Relaxed structures from a DFT study of an N dangling bond (backed by three Ga) near the interface of Al2SiO5 on GaN(0001)

They can include metastable forms and reference structures, such as a clean host or a free molecule. Learned potentials proposed many of the starting structures, and made any amorphous part.

A reaction's end (Al30Ga75H5N75O76Si15, net moment 1 μB), relaxed in HSE06:
276
Lattice="11.4785 0 0 -0.4415 11.47 0 0.5053 -0.5656 23.5528" pbc="T T T"
N 4.967 6.292 -0.002
N 3.581 0.922 0.052
N 0.464 1.666 0.071
N 2.697 3.965 0.094
N 8.071 5.54 0.103
N 10.285 7.845 0.07
N 7.241 8.595 0.053
N 0.999 10.141 0.059
N 9.381 10.87 0.083
Ga 8.455 0.722 0.496
Ga 5.378 1.482 0.515
Ga 7.562 3.72 0.549
Ga 4.51 4.518 0.586
Ga 1.42 5.297 0.637
Ga 9.873 6.005 0.625
Ga 6.694 6.822 0.64
Ga 3.633 7.538 0.55
Ga 5.852 9.829 0.568
Ga 2.817 10.559 0.615
Ga 2.242 2.194 0.7
Ga 10.678 3.003 0.651
Ga 0.589 8.334 0.666
Ga 8.938 9.081 0.726
Ga -0.333 11.382 0.725
N 8.469 0.687 2.481
N 5.395 1.44 2.493
N 7.594 3.735 2.519
N 3.613 7.562 2.544
N 5.848 9.877 2.534
N 2.29 2.192 2.624
N 10.685 2.979 2.596
N 4.509 4.497 2.558
N 1.426 5.294 2.588
N 9.825 6.039 2.579
N 6.722 6.808 2.594
N 0.561 8.333 2.597
N 8.946 9.098 2.642
N 2.756 10.617 2.572
N -0.347 11.378 2.642
Ga 6.715 0.183 3.174
Ga 3.642 0.925 3.206
Ga 8.906 2.465 3.177
Ga 5.83 3.226 3.167
Ga 2.75 3.997 3.199
Ga 11.142 4.765 3.218
Ga 8.043 5.521 3.185
Ga 4.944 6.287 3.176
Ga 1.882 7.061 3.239
Ga 10.273 7.816 3.237
Ga 7.156 8.591 3.211
Ga 4.081 9.339 3.184
Ga 1.002 10.115 3.244
Ga 9.348 10.897 3.227
Ga 0.525 1.701 3.254
N 6.72 0.181 5.136
N 8.922 2.462 5.133
N 5.832 3.229 5.126
N 8.047 5.522 5.143
N 4.945 6.289 5.135
N 4.072 9.35 5.148
N 3.63 0.931 5.163
N 0.536 1.695 5.199
N 2.743 3.988 5.157
N 11.143 4.758 5.163
N 1.868 7.062 5.183
N 10.267 7.829 5.182
N 7.156 8.593 5.162
N 0.987 10.121 5.19
N 9.363 10.89 5.173
Ga 11.572 -0.09 5.831
Ga 8.481 0.689 5.795
Ga 5.392 1.454 5.78
Ga 2.31 2.209 5.812
Ga 10.685 2.976 5.788
Ga 7.596 3.735 5.766
Ga 4.51 4.509 5.772
Ga 1.431 5.27 5.795
Ga 9.816 6.035 5.777
Ga 6.708 6.798 5.767
Ga 3.643 7.567 5.797
Ga 0.555 8.341 5.829
Ga 8.924 9.099 5.796
Ga 5.829 9.866 5.791
Ga 2.755 10.618 5.822
N 8.494 0.687 7.744
N 5.38 1.461 7.727
N 10.694 2.976 7.737
N 7.598 3.732 7.72
N 4.501 4.51 7.725
N 1.434 5.274 7.742
N 9.829 6.038 7.719
N 6.703 6.796 7.718
N 3.643 7.563 7.742
N 8.928 9.094 7.749
N 5.824 9.869 7.744
N 11.564 -0.096 7.795
N 2.303 2.203 7.781
N 0.566 8.357 7.78
N 2.746 10.615 7.786
Ga 6.713 0.196 8.345
Ga 8.049 5.533 8.304
Ga 3.639 0.922 8.409
Ga 0.521 1.697 8.391
Ga 8.933 2.474 8.372
Ga 5.82 3.247 8.361
Ga 2.751 4.004 8.39
Ga 11.15 4.759 8.354
Ga 4.943 6.28 8.397
Ga 1.887 7.057 8.386
Ga 10.272 7.824 8.36
Ga 7.152 8.579 8.358
Ga 4.067 9.327 8.425
Ga 9.346 10.868 8.423
Ga 0.988 10.137 8.47
N 8.071 5.546 10.23
N 6.707 0.227 10.268
N 8.947 2.491 10.332
N 5.812 3.265 10.308
N 11.165 4.754 10.303
N 1.892 7.053 10.318
N 10.305 7.812 10.297
N 7.139 8.567 10.297
N 3.637 0.916 10.379
N 0.502 1.693 10.355
N 2.738 4.004 10.358
N 4.937 6.257 10.356
N 4.067 9.298 10.377
N 9.306 10.859 10.403
N 0.975 10.171 10.484
Ga 9.829 6.038 10.845
Ga 5.401 1.468 10.937
Ga 2.285 2.205 10.884
Ga 7.596 3.793 10.85
Ga 6.716 6.776 10.883
Ga 0.58 8.322 10.94
Ga 5.841 9.883 10.893
Ga 11.483 -0.062 11.043
Ga 8.435 0.717 10.958
Ga 10.699 3.006 10.972
Ga 4.496 4.506 11.039
Ga 1.429 5.3 10.953
Ga 8.906 9.017 10.995
Ga 3.635 7.52 11.105
Ga 2.812 10.592 11.108
H 9.018 8.65 12.479
O 6.001 10.339 12.605
O 2.23 2.094 12.745
O 7.57 3.831 12.698
O 9.793 5.673 12.689
O 6.846 6.407 12.669
O 8.339 1.09 12.827
O 5.452 1.825 12.797
O 0.958 8.184 12.75
O 11.081 0.382 12.895
O 11.105 3.161 12.877
O 4.155 4.162 12.911
O 1.179 5.457 12.853
O 3.558 7.072 12.881
O 3.289 10.452 12.878
Al 7.107 2.267 13.415
Al 0.612 1.781 13.512
Al 11.136 4.835 13.481
Al 8.195 5.431 13.495
Al 3.861 2.244 13.601
Al 2.149 6.653 13.782
Al 9.499 0.191 13.874
O 8.14 10.098 13.995
Si 6.455 10.079 14.088
Si 0.552 8.818 14.179
Al 6.359 7.042 14.271
Si 4.276 4.767 14.439
O 1.334 10.199 14.445
Si 2.866 10.802 14.374
O 10.494 8.884 14.465
O 3.449 0.9 14.642
O 8.132 7.035 14.604
O 5.956 8.648 14.616
O 5.559 5.602 14.829
Al 8.834 8.636 14.83
O 8.773 4.484 14.863
O 7.112 2.414 15.088
O 4.091 3.256 15.131
O 2.953 5.514 15.093
O 1.154 7.537 15.071
O 6.481 -0.285 15.155
O 0.775 1.718 15.186
O 11.206 5.246 15.257
O 9.715 0.756 15.453
O 3.556 10.287 15.831
Si 9.778 4.759 16.017
Al 0.11 6.759 16.43
O 8.618 9.237 16.4
Al 5.616 -0.368 16.64
Al 1.078 0.827 16.568
Si 6.678 2.441 16.583
Al 3.634 2.407 16.744
O 5.313 1.523 16.833
O 10.11 3.375 16.845
O 9.71 6.118 16.939
O 0.782 10.585 16.883
Al 9.491 1.341 17.006
O 1.781 3.511 16.952
Al 2.786 5.048 16.959
O 6.606 3.884 17.245
O 2.699 0.986 17.297
O 1.473 6.185 17.417
O 11.175 8.157 17.394
Al 2.666 10.642 17.383
O 7.782 1.612 17.534
Al 0.24 3.237 17.672
O 4.007 3.888 17.749
O 3.897 6.605 17.688
O 6.721 6.769 17.721
Si 8.148 9.7 17.815
O 6.543 10.144 17.756
O 11.308 1.388 17.867
Si 0.408 9.426 17.972
O 9.38 -0.285 18.216
Al 8.442 6.737 18.199
O 2.038 9.055 18.189
O 4.221 10.807 18.201
Si 5.331 6.898 18.508
Al 2.425 7.324 18.451
Al 5.552 4.079 18.609
O 8.447 8.441 18.796
O 11.329 4.082 19.136
Al 10.757 0.149 19.246
O 8.861 5.306 19.243
O 4.983 8.307 19.24
Al 5.447 10.058 19.208
O 11.257 10.2 19.205
Al 7.526 1.729 19.393
O 9.154 2.543 19.464
O 5.389 5.598 19.547
O 6.16 2.789 19.646
Si 9.784 4.077 19.643
O 7.107 0.075 19.973
O 2.076 6.957 20.054
O 10.682 0.902 20.896
O 5.342 10.029 21.072
H 8.059 5.84 21.208
O 1.745 -0.362 21.323
O 7.648 1.98 21.347
O 1.405 2.572 21.328
O 10.137 3.816 21.276
O 2.336 4.718 21.324
O 9.443 7.41 21.277
O 4.571 2.494 21.433
O 6.315 7.532 21.372
O 2.939 9.063 21.374
O 8.026 9.84 21.356
Al 9.427 2.147 21.524
Si 6.186 2.874 21.524
O 6.552 4.43 21.519
Al 5.646 5.895 21.524
O 0.304 6.03 21.486
Si 2.407 6.35 21.503
O 4.037 6.692 21.518
O 0.276 8.65 21.469
Si 6.749 10.791 21.48
Al 0.467 4.23 21.6
Al 4.602 8.451 21.564
Al 7.924 8.123 21.707
Al 0.82 0.993 21.768
Al 3.045 3.185 21.805
Si 1.539 9.608 21.838
Si 10.906 7.334 21.872
H 4.041 0.367 22.587
H 8.541 5.013 22.635
H 9.888 10.223 22.619
N 7.173 -0.349 23.257
N 9.462 1.93 23.424
N 6.301 2.671 23.431
N 2.313 6.522 23.382
N 11.689 4.172 23.529
N 4.626 8.745 23.518
